Relaxed structures: R-3m PdCoO2(01-12) on Im-3m Cs(110)

3 cells of PdCoO2(01-12) on 2 of Cs(110), with [01-1-1] along [001]; the film is strained by +3.1% and +0.4% in the plane and −1.4% along its normal. The learned potential PET-MAD placed the film on the substrate, for up to three pairs of terminations. DFT then relaxed up to 6 Å on each side of the interface, with the rest of the substrate held and the rest of the film rigid, and the same atoms of each slab alone.

The interface (15 Co, 6 Cs, 30 O and 15 Pd atoms), relaxed in r2SCAN+rVV10:
66
Lattice="3.5568 5.0301 0 -7.1136 5.0301 0 0 0 35.84" pbc="T T F"
Cs -7.112 5.029 6.928
Cs -1.777 5.029 6.928
Cs -3.557 2.515 11.277
Cs 1.778 2.515 11.277
Cs -2.701 4.118 16.206
Cs 0.678 1.36 16.322
O -1.076 1.429 18.594
O -5.798 4.768 18.596
O -3.436 3.101 18.653
Pd 0.046 3.021 19.183
Co 3.069 4.755 19.186
Pd -4.671 6.357 19.184
Co 0.701 6.432 19.195
Co -1.673 8.111 19.196
Pd -2.313 4.689 19.251
O 1.202 4.629 19.636
O -3.541 7.983 19.636
O -1.168 6.308 19.652
O 3.305 5.088 20.991
O 0.935 6.761 20.999
O -1.441 8.441 20.999
Pd 0.866 1.639 21.492
Pd -1.5 3.309 21.51
Pd -3.883 4.994 21.51
Co 1.463 4.995 21.48
Co -0.908 6.675 21.487
Co -3.282 8.35 21.48
O 1.991 3.231 21.979
O -0.378 4.907 21.983
O -2.752 6.585 21.983
O 1.735 5.381 23.309
O -0.637 7.058 23.313
O -3.009 8.735 23.309
Pd -0.7 1.937 23.806
Pd -3.072 3.614 23.806
Co 2.264 3.616 23.805
Pd -5.443 5.29 23.806
Co -0.108 5.292 23.805
Co -2.479 6.969 23.805
O 0.425 3.529 24.302
O -1.947 5.205 24.302
O -4.318 6.882 24.302
O 2.535 3.998 25.628
O 0.164 5.675 25.628
O -2.207 7.352 25.628
Pd 0.102 0.557 26.101
Pd -2.269 2.234 26.101
Pd -4.64 3.91 26.101
Co 0.694 3.913 26.134
Co -1.677 5.59 26.134
Co -4.048 7.266 26.134
O 1.226 2.149 26.603
O -1.145 3.825 26.603
O -3.517 5.502 26.603
O 0.944 4.265 27.997
O -1.427 5.942 27.997
O -3.798 7.619 27.997
Co 1.424 2.431 28.402
Co -0.947 4.108 28.402
Co -3.318 5.785 28.402
Pd 2.102 5.902 28.366
Pd -0.269 7.579 28.366
Pd -2.641 9.256 28.366
O -0.363 2.419 28.904
O -2.735 4.095 28.904
O -5.106 5.772 28.904

The strained slab of R-3m PdCoO2(01-12) alone (15 Co, 30 O and 15 Pd atoms), relaxed in r2SCAN+rVV10:
60
Lattice="3.5568 5.0301 0 -7.1136 5.0301 0 0 0 24" pbc="T T F"
O -1.04 1.46 6.896
O -3.411 3.136 6.896
O -5.782 4.813 6.896
Pd 0.054 3.007 7.432
Pd -2.317 4.684 7.432
Co 3.098 4.796 7.401
Pd -4.688 6.361 7.432
Co 0.726 6.473 7.401
Co -1.645 8.15 7.401
O 1.209 4.641 7.826
O -1.162 6.318 7.826
O -3.533 7.994 7.826
O 3.301 5.084 9.203
O 0.93 6.761 9.203
O -1.441 8.438 9.203
Pd 0.865 1.638 9.703
Pd -1.506 3.315 9.703
Pd -3.877 4.992 9.703
Co 1.457 4.991 9.67
Co -0.914 6.668 9.67
Co -3.285 8.345 9.67
O 1.986 3.225 10.175
O -0.385 4.902 10.175
O -2.756 6.578 10.175
O 1.728 5.374 11.505
O -0.643 7.05 11.505
O -3.015 8.727 11.505
Pd -0.706 1.93 12.001
Pd -3.077 3.607 12.001
Co 2.258 3.609 12
Pd -5.448 5.283 12.001
Co -0.113 5.285 12
Co -2.484 6.962 12
O 0.419 3.522 12.497
O -1.952 5.199 12.497
O -4.323 6.875 12.497
O 2.53 3.992 13.823
O 0.158 5.668 13.823
O -2.213 7.345 13.823
Pd 0.097 0.55 14.295
Pd -2.275 2.227 14.295
Pd -4.646 3.904 14.295
Co 0.689 3.906 14.329
Co -1.682 5.583 14.329
Co -4.054 7.26 14.329
O 1.22 2.142 14.797
O -1.151 3.819 14.797
O -3.522 5.495 14.797
O 0.939 4.259 16.192
O -1.432 5.935 16.192
O -3.804 7.612 16.192
Co 1.418 2.424 16.597
Co -0.953 4.101 16.597
Co -3.324 5.778 16.597
Pd 2.096 5.896 16.561
Pd -0.275 7.572 16.561
Pd -2.646 9.249 16.561
O -0.369 2.412 17.098
O -2.74 4.088 17.098
O -5.111 5.765 17.098
